Relaxed structures from a DFT study of Ga on Si's site next to interstitial C in Si (Fd-3m)

They can include metastable forms and reference structures, such as a clean host or a free molecule. Learned potentials proposed many of the starting structures, and made any amorphous part.

A periodic cell (CGaSi215, charge -1), relaxed in HSE06:
217
Lattice="16.3327 0 0 0 0 16.3327 0 -16.3327 0" pbc="T T T"
Si 6.128 -15.654 0.677
Si 0.672 -15.648 0.666
Si 11.535 -15.644 0.667
Si 3.401 -12.927 0.677
Si 8.846 -12.928 0.689
Si 14.276 -12.904 0.666
Si 0.676 -10.204 0.684
Si 6.127 -10.209 0.689
Si 11.568 -10.204 0.68
Si 3.411 -7.52 0.667
Si 8.85 -7.487 0.68
Si 14.289 -7.489 0.685
Si 0.677 -4.781 0.663
Si 6.15 -4.778 0.666
Si 11.566 -4.766 0.685
Si 3.407 -2.05 0.666
Si 8.851 -2.046 0.684
Si 14.273 -2.046 0.663
Si 4.764 -14.291 2.031
Si 15.638 -14.269 2.005
Si 2.038 -11.565 2.035
Si 15.649 -8.851 2.047
Si 10.208 -8.846 2.045
Si 2.037 -6.174 1.994
Si 12.932 -6.123 2.047
Si 4.786 -3.417 2.005
Si 10.204 -3.406 2.047
Si 15.635 -3.42 2.009
Si 2.031 -0.691 2.015
Si 7.489 -0.684 2.035
Si 12.881 -0.685 1.994
Si 10.194 -14.291 2.056
Si 7.482 -11.573 2.051
Si 12.921 -11.561 2.05
Si 4.764 -8.861 2.056
Si 7.494 -6.134 2.05
Si 14.217 -15.618 3.296
Si 3.437 -4.837 3.297
Si 3.393 -15.661 3.367
Si 8.829 -15.655 3.415
Si 0.667 -12.92 3.381
Si 6.116 -12.939 3.409
Si 11.558 -12.923 3.411
Si 3.4 -10.226 3.415
Si 8.846 -10.209 3.405
Si 14.286 -10.205 3.414
Si 0.679 -7.493 3.4
Si 6.131 -7.497 3.411
Si 11.57 -7.485 3.407
Si 8.85 -4.769 3.414
Si 14.293 -4.762 3.408
Si 0.662 -2.06 3.354
Si 6.135 -2.055 3.381
Si 11.561 -2.043 3.4
Si 2.048 -3.527 4.595
Si 15.527 -0.674 4.595
Si 2.031 -14.295 4.714
Si 4.76 -0.691 4.714
Si 7.453 -14.309 4.784
Si 12.922 -14.29 4.756
Si 4.746 -11.602 4.784
Si 10.194 -11.569 4.774
Si 15.649 -11.574 4.768
Si 2.041 -8.853 4.765
Si 7.486 -8.86 4.774
Si 12.932 -8.835 4.778
Si 4.764 -6.133 4.756
Si 10.22 -6.123 4.778
Si 15.672 -6.118 4.763
Si 7.481 -3.406 4.768
Si 12.937 -3.383 4.763
Si 10.201 -0.681 4.765
Si 0.524 -15.642 5.913
Si 3.413 -2.198 5.913
Si 6.075 -15.676 6.143
Si 11.552 -15.639 6.125
Si 3.378 -12.98 6.143
Si 8.823 -12.935 6.13
Si 14.3 -12.949 6.132
Si 0.679 -10.212 6.129
Si 6.12 -10.231 6.13
Si 11.568 -10.207 6.128
Si 3.416 -7.503 6.125
Si 8.848 -7.487 6.128
Si 14.301 -7.463 6.13
Si 0.736 -4.764 6.081
Si 6.106 -4.755 6.132
Si 11.592 -4.754 6.13
Si 8.843 -2.043 6.129
Si 14.29 -1.986 6.081
Si 1.762 -0.96 6.954
Ga 15.887 -3.168 7.431
Si 4.661 -14.394 7.545
Si 10.194 -14.284 7.486
Si 15.67 -14.328 7.483
Si 2.037 -11.582 7.487
Si 7.458 -11.596 7.504
Si 12.933 -11.574 7.482
Si 4.771 -8.861 7.486
Si 10.223 -8.832 7.493
Si 15.655 -8.84 7.486
Si 2.055 -6.132 7.459
Si 7.481 -6.121 7.482
Si 13.011 -6.044 7.511
Si 4.727 -3.385 7.483
Si 10.215 -3.4 7.486
Si 7.473 -0.685 7.487
Si 12.923 -0.668 7.459
C 2.151 -0.57 8.61
Si 8.839 -15.653 8.846
Si 14.288 -15.666 8.843
Si 11.566 -12.929 8.846
Si 3.402 -10.216 8.846
Si 8.844 -10.211 8.843
Si 14.294 -10.208 8.843
Si 0.685 -7.47 8.84
Si 6.126 -7.488 8.846
Si 11.609 -7.446 8.832
Si 3.389 -4.766 8.843
Si 8.847 -4.76 8.843
Si 14.425 -4.63 8.837
Si 11.585 -2.038 8.84
Si 0.698 -12.957 8.851
Si 6.073 -12.981 8.851
Si 6.098 -2.024 8.851
Si 3.362 -15.692 9.101
Si 0.937 -1.785 9.146
Si 7.484 -14.294 10.217
Si 12.934 -14.292 10.201
Si 4.761 -11.571 10.217
Si 10.21 -11.562 10.206
Si 15.655 -11.583 10.195
Si 2.04 -8.844 10.198
Si 7.492 -8.845 10.206
Si 12.936 -8.837 10.2
Si 4.763 -6.121 10.201
Si 10.218 -6.119 10.2
Si 15.657 -6.101 10.202
Si 7.472 -3.4 10.195
Si 12.954 -3.398 10.202
Si 10.211 -0.682 10.198
Si 2.049 -14.217 10.315
Si 2.078 -3.454 10.293
Si 4.838 -0.673 10.315
Si 15.601 -0.644 10.293
Si 11.568 -15.652 11.563
Si 0.663 -15.615 11.619
Si 6.182 -15.643 11.638
Si 3.412 -12.873 11.638
Si 8.847 -12.923 11.564
Si 14.291 -12.929 11.57
Si 0.681 -10.211 11.558
Si 6.131 -10.208 11.564
Si 11.571 -10.197 11.561
Si 3.403 -7.487 11.563
Si 8.858 -7.483 11.561
Si 14.3 -7.475 11.554
Si 0.682 -4.793 11.611
Si 6.126 -4.764 11.57
Si 11.58 -4.755 11.554
Si 3.44 -2.059 11.619
Si 8.844 -2.041 11.558
Si 14.262 -2.04 11.611
Si 10.208 -14.287 12.923
Si 7.487 -11.567 12.931
Si 12.929 -11.561 12.922
Si 4.767 -8.847 12.923
Si 10.211 -8.844 12.929
Si 15.652 -8.844 12.913
Si 7.494 -6.126 12.922
Si 12.931 -6.124 12.917
Si 10.211 -3.403 12.913
Si 15.649 -3.405 12.942
Si 2.041 -0.681 12.936
Si 4.774 -14.281 12.951
Si 15.639 -14.268 12.968
Si 2.037 -11.533 12.964
Si 2.05 -6.146 12.953
Si 4.786 -3.416 12.968
Si 7.522 -0.685 12.964
Si 12.909 -0.673 12.953
Si 3.404 -15.651 14.292
Si 8.863 -15.647 14.303
Si 14.274 -15.642 14.306
Si 0.675 -12.908 14.309
Si 6.132 -12.923 14.305
Si 11.565 -12.922 14.283
Si 3.408 -10.192 14.303
Si 8.848 -10.206 14.291
Si 14.29 -10.196 14.279
Si 0.681 -7.504 14.294
Si 6.133 -7.49 14.283
Si 11.573 -7.482 14.287
Si 3.413 -4.781 14.306
Si 8.859 -4.765 14.279
Si 14.284 -4.77 14.289
Si 0.68 -2.042 14.295
Si 6.146 -2.047 14.309
Si 11.551 -2.041 14.294
Si 2.04 -14.287 15.649
Si 12.93 -8.844 15.65
Si 10.211 -6.125 15.65
Si 15.645 -6.138 15.642
Si 2.041 -3.413 15.647
Si 12.916 -3.409 15.642
Si 4.768 -0.682 15.649
Si 15.642 -0.681 15.647
Si 7.493 -14.289 15.657
Si 12.911 -14.28 15.657
Si 4.765 -11.562 15.657
Si 10.206 -11.568 15.654
Si 15.643 -11.547 15.651
Si 2.04 -8.857 15.655
Si 7.487 -8.849 15.654
Si 4.775 -6.143 15.657
Si 7.508 -3.412 15.651
Si 10.198 -0.682 15.655

A periodic cell (CGaSi215, net moment 1 μB), relaxed in HSE06:
217
Lattice="16.3327 0 0 0 0 16.3327 0 -16.3327 0" pbc="T T T"
Si 0.674 -15.659 0.69
Si 6.134 -15.654 0.688
Si 11.539 -15.66 0.691
Si 3.409 -12.924 0.69
Si 8.877 -12.923 0.691
Si 14.281 -12.929 0.688
Si 0.679 -10.199 0.688
Si 6.141 -10.192 0.691
Si 11.571 -10.207 0.677
Si 3.41 -7.456 0.691
Si 8.849 -7.484 0.682
Si 14.29 -7.489 0.677
Si 0.673 -4.794 0.691
Si 6.126 -4.761 0.677
Si 11.566 -4.766 0.682
Si 3.404 -2.051 0.688
Si 14.274 -2.058 0.691
Si 8.844 -2.043 0.677
Si 4.771 -14.29 2.041
Si 15.644 -14.293 2.041
Si 2.043 -11.561 2.041
Si 7.508 -11.559 2.037
Si 12.924 -11.566 2.045
Si 4.774 -8.824 2.037
Si 10.212 -8.846 2.041
Si 15.648 -8.842 2.045
Si 7.486 -6.121 2.041
Si 12.929 -6.129 2.041
Si 4.767 -3.408 2.045
Si 10.204 -3.404 2.041
Si 15.641 -3.426 2.037
Si 2.04 -0.689 2.041
Si 7.491 -0.684 2.045
Si 12.907 -0.691 2.037
Si 10.208 -14.291 2.053
Si 2.041 -6.125 2.053
Si 3.405 -15.655 3.393
Si 8.855 -15.655 3.401
Si 14.27 -15.66 3.383
Si 0.678 -12.928 3.393
Si 6.145 -12.923 3.383
Si 11.561 -12.928 3.401
Si 3.41 -10.188 3.383
Si 8.857 -10.203 3.412
Si 14.286 -10.203 3.4
Si 0.678 -7.478 3.401
Si 6.13 -7.475 3.412
Si 11.57 -7.487 3.405
Si 3.405 -4.772 3.401
Si 8.845 -4.763 3.405
Si 14.285 -4.775 3.412
Si 0.673 -2.062 3.383
Si 6.13 -2.047 3.4
Si 11.558 -2.047 3.412
Si 2.041 -14.291 4.745
Si 7.507 -14.282 4.743
Si 12.909 -14.3 4.743
Si 4.786 -11.547 4.719
Si 2.05 -8.826 4.743
Si 2.032 -3.424 4.743
Si 15.629 -0.703 4.719
Si 10.215 -11.566 4.775
Si 15.649 -11.566 4.75
Si 7.493 -8.84 4.769
Si 12.93 -8.848 4.769
Si 4.766 -6.118 4.775
Si 10.208 -6.125 4.764
Si 15.649 -6.132 4.775
Si 7.485 -3.403 4.769
Si 12.923 -3.41 4.769
Si 4.767 -0.684 4.75
Si 10.2 -0.684 4.775
Si 0.654 -15.679 6.058
Si 6.159 -15.655 6.081
Si 11.566 -15.655 6.13
Si 3.429 -12.904 6.058
Si 8.849 -12.928 6.13
Si 14.257 -12.928 6.081
Si 0.678 -10.174 6.081
Si 6.128 -10.205 6.12
Si 11.579 -10.207 6.138
Si 3.405 -7.484 6.13
Si 8.852 -7.481 6.132
Si 14.29 -7.496 6.138
Si 0.678 -4.767 6.13
Si 6.125 -4.754 6.138
Si 11.563 -4.769 6.132
Si 3.405 -2.076 6.081
Si 8.836 -2.043 6.138
Si 14.287 -2.045 6.12
Si 4.818 -14.256 7.388
Si 15.597 -14.326 7.388
Si 2.076 -11.515 7.388
Si 2.007 -0.735 7.388
Si 10.208 -14.291 7.491
Si 7.484 -11.565 7.488
Si 12.944 -11.578 7.491
Si 15.66 -8.861 7.491
Si 4.768 -8.849 7.488
Si 10.213 -8.846 7.49
Si 2.041 -6.125 7.491
Si 7.487 -6.12 7.49
Si 12.929 -6.13 7.49
Si 4.755 -3.389 7.491
Si 10.202 -3.404 7.49
Si 15.648 -3.402 7.488
Si 7.472 -0.672 7.491
Si 12.931 -0.685 7.488
Si 3.285 -15.535 8.592
Si 0.798 -13.048 8.591
Si 14.294 -15.649 8.842
Si 6.122 -12.934 8.842
Si 11.575 -12.933 8.85
Si 3.399 -10.211 8.842
Si 8.85 -10.205 8.849
Si 6.127 -7.483 8.849
Si 3.399 -4.758 8.85
Si 14.288 -4.767 8.849
Si 0.684 -2.039 8.842
Si 11.566 -2.045 8.849
Si 8.841 -15.649 8.85
Si 14.372 -10.29 8.862
Si 0.683 -7.492 8.85
Si 11.588 -7.505 8.855
Si 8.827 -4.745 8.855
Si 6.043 -1.96 8.862
C 2.042 -14.291 9.062
Si 7.479 -14.287 10.21
Si 12.936 -14.296 10.21
Si 15.799 -11.717 10.175
Si 4.778 -11.554 10.206
Si 10.212 -11.57 10.207
Si 2.046 -8.853 10.21
Si 12.975 -8.892 10.199
Si 7.497 -8.836 10.211
Si 4.763 -6.121 10.207
Si 10.208 -6.125 10.204
Si 15.652 -6.13 10.207
Si 2.036 -3.397 10.21
Si 7.441 -3.358 10.199
Si 12.919 -3.414 10.211
Si 10.203 -0.681 10.207
Si 15.637 -0.695 10.206
Si 4.616 -0.533 10.175
Ga 2.042 -14.291 10.964
Si 11.568 -15.655 11.568
Si 6.088 -15.626 11.564
Si 14.327 -12.957 11.564
Si 8.847 -12.928 11.568
Si 0.707 -10.245 11.564
Si 6.137 -10.196 11.566
Si 11.584 -10.216 11.566
Si 3.405 -7.486 11.568
Si 8.854 -7.479 11.57
Si 14.299 -7.501 11.566
Si 0.678 -4.764 11.568
Si 11.561 -4.771 11.57
Si 6.116 -4.749 11.566
Si 14.279 -2.054 11.566
Si 3.376 -2.006 11.564
Si 8.832 -2.034 11.566
Si 0.515 -15.818 11.809
Si 3.569 -12.764 11.81
Si 10.208 -14.291 12.927
Si 7.492 -11.565 12.933
Si 12.954 -11.582 12.914
Si 15.664 -8.872 12.914
Si 4.768 -8.841 12.933
Si 10.219 -8.847 12.923
Si 2.041 -6.125 12.927
Si 7.486 -6.113 12.923
Si 12.929 -6.137 12.923
Si 4.751 -3.379 12.915
Si 10.196 -3.404 12.923
Si 15.648 -3.409 12.934
Si 7.461 -0.668 12.915
Si 12.923 -0.685 12.934
Si 4.836 -14.28 13.037
Si 15.579 -14.303 13.037
Si 2.052 -11.497 13.037
Si 2.03 -0.753 13.037
Si 3.403 -15.653 14.322
Si 8.837 -15.65 14.281
Si 0.68 -12.93 14.322
Si 11.578 -12.933 14.281
Si 8.856 -10.202 14.286
Si 14.296 -10.214 14.287
Si 0.683 -7.496 14.281
Si 6.131 -7.477 14.286
Si 11.571 -7.488 14.291
Si 3.4 -4.755 14.281
Si 8.845 -4.762 14.291
Si 14.285 -4.773 14.286
Si 6.119 -2.036 14.287
Si 11.56 -2.048 14.286
Si 14.232 -15.668 14.359
Si 6.183 -12.915 14.359
Si 3.418 -10.149 14.359
Si 0.665 -2.101 14.359
Si 10.22 -11.567 15.641
Si 12.933 -8.851 15.647
Si 7.493 -8.84 15.646
Si 4.766 -6.113 15.641
Si 15.649 -6.137 15.641
Si 7.482 -3.399 15.647
Si 12.922 -3.411 15.646
Si 10.195 -0.684 15.641
Si 2.041 -14.291 15.676
Si 7.523 -14.292 15.689
Si 12.892 -14.29 15.689
Si 4.778 -11.555 15.677
Si 15.647 -11.565 15.667
Si 2.04 -8.809 15.689
Si 10.208 -6.125 15.651
Si 2.042 -3.441 15.689
Si 4.768 -0.686 15.667
Si 15.638 -0.695 15.677

A periodic cell (CGaSi215, charge +1), relaxed in HSE06:
217
Lattice="16.3327 0 0 0 0 16.3327 0 -16.3327 0" pbc="T T T"
Si 11.577 -15.653 0.67
Si 0.686 -15.647 0.689
Si 6.173 -15.637 0.729
Si 3.42 -12.913 0.709
Si 8.864 -12.924 0.689
Si 14.296 -12.933 0.68
Si 0.696 -10.16 0.729
Si 6.133 -10.2 0.689
Si 11.58 -10.207 0.682
Si 3.409 -7.469 0.689
Si 8.849 -7.483 0.679
Si 14.297 -7.475 0.657
Si 0.68 -4.756 0.67
Si 6.126 -4.753 0.682
Si 11.571 -4.762 0.661
Si 3.4 -2.036 0.68
Si 8.858 -2.036 0.657
Si 14.291 -2.042 0.672
Si 10.219 -14.296 2.044
Si 15.652 -14.291 2.046
Si 7.49 -11.569 2.046
Si 12.933 -11.578 2.042
Si 10.207 -8.852 2.037
Si 4.764 -8.842 2.046
Si 2.037 -6.114 2.044
Si 7.481 -6.126 2.037
Si 12.924 -6.134 2.02
Si 4.755 -3.4 2.042
Si 10.198 -3.409 2.02
Si 15.649 -3.404 2.033
Si 2.042 -0.681 2.046
Si 12.928 -0.684 2.033
Si 4.775 -14.288 2.065
Si 2.045 -11.557 2.065
Si 15.646 -8.824 2.065
Si 7.509 -0.687 2.065
Si 3.4 -15.653 3.411
Si 8.857 -15.652 3.413
Si 14.288 -15.658 3.398
Si 0.68 -12.933 3.411
Si 6.133 -12.924 3.42
Si 11.577 -12.935 3.409
Si 3.409 -10.2 3.42
Si 8.849 -10.21 3.405
Si 14.297 -10.232 3.414
Si 0.681 -7.476 3.413
Si 6.123 -7.483 3.405
Si 11.568 -7.495 3.394
Si 3.398 -4.756 3.409
Si 8.838 -4.765 3.394
Si 14.285 -4.78 3.378
Si 0.674 -2.045 3.398
Si 6.101 -2.036 3.414
Si 11.553 -2.048 3.378
Si 10.194 -6.139 4.75
Si 12.899 -3.434 4.718
Si 2.038 -14.294 4.768
Si 7.488 -14.296 4.775
Si 12.935 -14.303 4.771
Si 4.766 -11.567 4.778
Si 10.208 -11.579 4.764
Si 15.65 -11.605 4.799
Si 7.481 -8.852 4.763
Si 12.924 -8.869 4.755
Si 2.037 -8.845 4.775
Si 4.754 -6.125 4.764
Si 15.637 -6.133 4.756
Si 2.03 -3.398 4.771
Si 7.464 -3.409 4.755
Si 4.728 -0.683 4.799
Si 10.2 -0.696 4.756
Si 15.641 -0.692 4.757
Si 0.672 -15.661 6.119
Si 6.114 -15.653 6.133
Si 11.549 -15.658 6.105
Si 3.398 -12.935 6.129
Si 8.853 -12.935 6.133
Si 0.68 -10.219 6.133
Si 6.126 -10.207 6.136
Si 11.571 -10.228 6.127
Si 3.398 -7.479 6.133
Si 8.838 -7.495 6.124
Si 14.285 -7.511 6.109
Si 0.675 -4.784 6.105
Si 6.105 -4.762 6.127
Si 11.55 -4.782 6.107
Si 14.253 -2.08 6.066
Si 8.822 -2.048 6.109
Si 14.299 -12.992 6.182
Si 3.341 -2.034 6.182
Si 15.579 -3.47 7.418
Si 12.862 -0.754 7.418
Si 4.747 -14.298 7.495
Si 10.215 -14.303 7.491
Si 2.035 -11.586 7.495
Si 7.486 -11.578 7.489
Si 12.937 -11.591 7.493
Si 10.198 -8.869 7.48
Si 15.649 -8.856 7.484
Si 4.755 -8.847 7.489
Si 12.899 -6.171 7.455
Si 2.03 -6.118 7.491
Si 7.464 -6.134 7.48
Si 4.742 -3.396 7.493
Si 10.162 -3.434 7.455
Si 7.477 -0.684 7.484
Si 15.642 -14.413 7.566
Si 1.92 -0.69 7.566
Si 8.842 -15.658 8.844
Si 14.291 -10.217 8.847
Si 0.674 -7.49 8.844
Si 11.553 -7.511 8.841
Si 8.822 -4.78 8.841
Si 14.253 -4.823 8.809
Si 11.51 -2.08 8.809
Si 6.116 -2.042 8.847
Si 14.303 -15.958 8.859
Si 3.382 -15.669 8.863
Si 0.664 -12.95 8.863
Si 11.626 -12.992 8.855
Si 6.124 -12.933 8.853
Si 3.4 -10.209 8.853
Si 8.858 -10.232 8.853
Si 6.101 -7.475 8.853
Si 3.341 -4.707 8.855
Si 0.375 -2.03 8.859
C 15.248 -1.085 9.804
Si 12.863 -3.47 10.135
Si 13.01 -14.413 10.198
Si 7.49 -14.291 10.208
Si 2.194 -14.139 10.203
Si 10.243 -11.605 10.206
Si 15.658 -11.566 10.214
Si 4.839 -11.494 10.207
Si 12.928 -8.856 10.205
Si 2.042 -8.843 10.208
Si 7.509 -8.824 10.202
Si 4.728 -6.09 10.206
Si 10.2 -6.133 10.193
Si 15.641 -6.132 10.197
Si 7.477 -3.404 10.205
Si 1.92 -3.323 10.198
Si 4.767 -0.675 10.214
Si 10.201 -0.692 10.197
Ga 16.33 -0.002 10.887
Si 14.303 -2.03 11.263
Si 11.563 -15.661 11.561
Si 6.133 -15.647 11.574
Si 14.307 -12.95 11.553
Si 8.855 -12.933 11.568
Si 3.516 -12.817 11.593
Si 0.685 -10.2 11.574
Si 6.173 -10.16 11.584
Si 11.577 -10.219 11.568
Si 3.4 -7.478 11.568
Si 8.857 -7.476 11.57
Si 14.288 -7.49 11.563
Si 0.672 -4.77 11.561
Si 6.114 -4.756 11.568
Si 11.549 -4.784 11.563
Si 3.383 -2.026 11.553
Si 8.842 -2.045 11.563
Si 1.275 -15.058 12.165
Si 15.642 -3.323 12.809
Si 13.01 -0.69 12.809
Si 4.798 -14.274 12.948
Si 10.212 -14.294 12.927
Si 7.509 -11.557 12.934
Si 12.939 -11.585 12.924
Si 2.059 -11.535 12.948
Si 4.775 -8.824 12.934
Si 10.219 -8.845 12.926
Si 15.652 -8.843 12.93
Si 2.038 -6.121 12.927
Si 7.488 -6.114 12.926
Si 12.935 -6.118 12.918
Si 4.747 -3.394 12.924
Si 10.215 -3.398 12.918
Si 7.49 -0.681 12.93
Si 15.646 -14.139 13.083
Si 2.194 -0.687 13.083
Si 14.299 -4.707 14.23
Si 11.626 -2.034 14.23
Si 8.855 -15.653 14.289
Si 14.307 -15.669 14.271
Si 6.153 -12.913 14.308
Si 11.573 -12.935 14.287
Si 3.42 -10.18 14.308
Si 8.864 -10.2 14.297
Si 14.296 -10.209 14.289
Si 0.68 -7.478 14.289
Si 6.133 -7.469 14.297
Si 11.577 -7.479 14.286
Si 3.398 -4.76 14.287
Si 8.853 -4.756 14.286
Si 0.664 -2.026 14.271
Si 6.124 -2.036 14.289
Si 3.516 -15.629 14.404
Si 0.704 -12.817 14.404
Si 12.939 -14.298 15.636
Si 12.933 -8.847 15.644
Si 10.208 -6.125 15.643
Si 15.65 -6.09 15.616
Si 2.035 -3.394 15.636
Si 7.486 -3.4 15.644
Si 12.937 -3.396 15.63
Si 10.243 -0.683 15.616
Si 2.059 -14.274 15.687
Si 7.509 -14.288 15.664
Si 4.774 -11.559 15.662
Si 10.222 -11.567 15.655
Si 15.651 -11.494 15.728
Si 2.045 -8.824 15.664
Si 7.49 -8.842 15.652
Si 4.766 -6.111 15.655
Si 4.839 -0.682 15.728
Si 15.658 -0.674 15.656

A periodic cell (CGaSi215, net moment 1 μB), relaxed in HSE06:
217
Lattice="16.3327 0 0 0 0 16.3327 0 -16.3327 0" pbc="T T T"
Si 11.579 -15.653 0.674
Si 0.686 -15.647 0.687
Si 6.153 -15.64 0.719
Si 3.414 -12.919 0.708
Si 8.87 -12.924 0.699
Si 14.302 -12.933 0.681
Si 0.693 -10.18 0.719
Si 6.134 -10.199 0.695
Si 11.584 -10.208 0.687
Si 3.409 -7.463 0.699
Si 8.851 -7.482 0.683
Si 14.299 -7.48 0.658
Si 0.681 -4.754 0.674
Si 11.571 -4.762 0.661
Si 6.125 -4.749 0.687
Si 3.4 -2.031 0.681
Si 8.853 -2.034 0.658
Si 14.294 -2.039 0.672
Si 12.939 -11.579 2.048
Si 10.209 -8.853 2.041
Si 7.48 -6.124 2.041
Si 12.923 -6.139 2.018
Si 4.754 -3.394 2.047
Si 10.194 -3.41 2.018
Si 15.649 -3.402 2.038
Si 12.931 -0.684 2.038
Si 4.767 -14.291 2.069
Si 10.225 -14.297 2.053
Si 15.654 -14.293 2.051
Si 2.042 -11.566 2.069
Si 7.492 -11.569 2.052
Si 4.764 -8.841 2.052
Si 15.647 -8.84 2.058
Si 2.036 -6.108 2.053
Si 2.04 -0.679 2.051
Si 7.493 -0.686 2.058
Si 3.394 -15.653 3.424
Si 8.844 -15.652 3.405
Si 14.29 -15.659 3.407
Si 0.68 -12.939 3.424
Si 6.129 -12.926 3.42
Si 11.587 -12.938 3.418
Si 3.407 -10.204 3.42
Si 8.852 -10.21 3.411
Si 14.301 -10.236 3.425
Si 0.681 -7.489 3.405
Si 6.123 -7.481 3.411
Si 11.57 -7.496 3.399
Si 8.837 -4.763 3.399
Si 14.283 -4.785 3.376
Si 3.395 -4.746 3.418
Si 0.674 -2.043 3.407
Si 6.097 -2.032 3.425
Si 11.548 -2.05 3.376
Si 15.636 -6.146 4.747
Si 12.893 -3.44 4.712
Si 10.187 -0.697 4.747
Si 2.03 -14.303 4.791
Si 7.484 -14.297 4.777
Si 12.944 -14.302 4.785
Si 4.763 -11.57 4.781
Si 10.212 -11.58 4.768
Si 15.65 -11.614 4.815
Si 7.481 -8.852 4.768
Si 12.926 -8.87 4.762
Si 2.036 -8.849 4.777
Si 4.753 -6.121 4.768
Si 10.193 -6.14 4.754
Si 2.031 -3.389 4.785
Si 7.463 -3.407 4.762
Si 4.719 -0.683 4.814
Si 15.643 -0.69 4.769
Si 6.111 -15.65 6.14
Si 11.532 -15.659 6.092
Si 3.399 -12.934 6.14
Si 8.852 -12.935 6.133
Si 0.683 -10.222 6.14
Si 6.125 -10.208 6.138
Si 11.575 -10.231 6.134
Si 3.398 -7.482 6.133
Si 8.838 -7.495 6.13
Si 14.285 -7.509 6.117
Si 0.674 -4.801 6.092
Si 6.102 -4.758 6.134
Si 11.549 -4.784 6.112
Si 14.245 -2.088 6.057
Si 8.824 -2.048 6.117
Si 0.665 -15.668 6.154
Si 14.313 -13.008 6.214
Si 3.325 -2.02 6.214
Si 15.559 -3.506 7.391
Si 12.827 -0.774 7.391
Si 4.753 -14.292 7.509
Si 10.21 -14.305 7.491
Si 2.041 -11.58 7.509
Si 7.489 -11.575 7.491
Si 12.94 -11.597 7.5
Si 10.201 -8.87 7.484
Si 15.649 -8.858 7.49
Si 4.758 -8.844 7.491
Si 12.897 -6.169 7.466
Si 2.028 -6.123 7.491
Si 7.463 -6.132 7.484
Si 4.736 -3.394 7.5
Si 10.164 -3.436 7.466
Si 7.475 -0.684 7.49
Si 15.658 -14.445 7.642
Si 1.888 -0.675 7.642
Si 8.842 -15.659 8.85
Si 0.674 -7.491 8.85
Si 11.553 -7.512 8.846
Si 8.821 -4.78 8.846
Si 14.241 -4.816 8.825
Si 11.517 -2.092 8.825
Si 14.238 -16.026 8.868
Si 3.378 -15.625 8.901
Si 0.708 -12.954 8.901
Si 11.623 -13 8.857
Si 6.13 -12.924 8.86
Si 3.409 -10.203 8.86
Si 8.861 -10.23 8.857
Si 14.296 -10.223 8.854
Si 6.103 -7.472 8.857
Si 3.333 -4.71 8.857
Si 0.307 -2.095 8.868
Si 6.11 -2.037 8.854
C 15.221 -1.112 9.788
Ga 0.277 -16.056 9.983
Si 13.001 -14.425 10.196
Si 7.491 -14.29 10.215
Si 10.243 -11.608 10.208
Si 15.667 -11.572 10.22
Si 4.867 -11.466 10.214
Si 12.932 -8.858 10.209
Si 2.043 -8.842 10.215
Si 7.524 -8.809 10.206
Si 4.725 -6.09 10.208
Si 10.211 -6.122 10.199
Si 15.641 -6.128 10.201
Si 7.475 -3.401 10.209
Si 12.902 -3.431 10.178
Si 1.908 -3.332 10.196
Si 4.761 -0.666 10.22
Si 10.205 -0.692 10.201
Si 2.252 -14.081 10.306
Si 14.368 -1.965 11.275
Si 14.307 -12.963 11.548
Si 3.37 -2.026 11.548
Si 11.562 -15.663 11.573
Si 6.131 -15.643 11.582
Si 8.857 -12.932 11.576
Si 3.575 -12.758 11.638
Si 0.69 -10.202 11.582
Si 11.578 -10.221 11.57
Si 6.194 -10.139 11.591
Si 3.401 -7.476 11.576
Si 8.869 -7.464 11.574
Si 14.29 -7.489 11.568
Si 0.67 -4.771 11.573
Si 6.112 -4.755 11.57
Si 11.564 -4.769 11.561
Si 8.844 -2.043 11.568
Si 1.097 -15.236 11.974
Si 15.647 -3.312 12.816
Si 13.021 -0.686 12.816
Si 10.211 -14.296 12.936
Si 7.513 -11.554 12.941
Si 12.942 -11.593 12.917
Si 4.779 -8.82 12.941
Si 10.223 -8.843 12.928
Si 15.654 -8.843 12.935
Si 2.037 -6.122 12.936
Si 7.49 -6.11 12.928
Si 12.936 -6.114 12.922
Si 4.74 -3.391 12.917
Si 10.219 -3.397 12.922
Si 7.489 -0.679 12.935
Si 4.812 -14.263 12.964
Si 15.66 -14.186 13.029
Si 2.07 -11.521 12.964
Si 2.147 -0.673 13.029
Si 14.304 -4.702 14.228
Si 11.631 -2.029 14.228
Si 8.853 -15.653 14.298
Si 14.309 -15.66 14.269
Si 6.164 -12.912 14.323
Si 11.578 -12.936 14.291
Si 3.422 -10.169 14.323
Si 8.869 -10.197 14.303
Si 14.299 -10.219 14.286
Si 0.68 -7.479 14.298
Si 6.136 -7.464 14.303
Si 11.582 -7.48 14.288
Si 3.397 -4.755 14.291
Si 8.853 -4.751 14.288
Si 0.673 -2.024 14.269
Si 6.114 -2.034 14.286
Si 3.478 -15.627 14.361
Si 0.706 -12.855 14.361
Si 12.945 -14.299 15.641
Si 12.937 -8.852 15.643
Si 10.208 -6.125 15.643
Si 15.649 -6.088 15.62
Si 2.034 -3.388 15.641
Si 7.481 -3.396 15.643
Si 12.938 -3.395 15.631
Si 10.245 -0.684 15.62
Si 2.057 -14.277 15.677
Si 7.513 -14.287 15.678
Si 4.774 -11.559 15.67
Si 10.226 -11.567 15.66
Si 15.663 -11.522 15.701
Si 2.046 -8.82 15.678
Si 7.492 -8.841 15.657
Si 4.766 -6.107 15.659
Si 4.811 -0.67 15.701
Si 15.66 -0.673 15.65
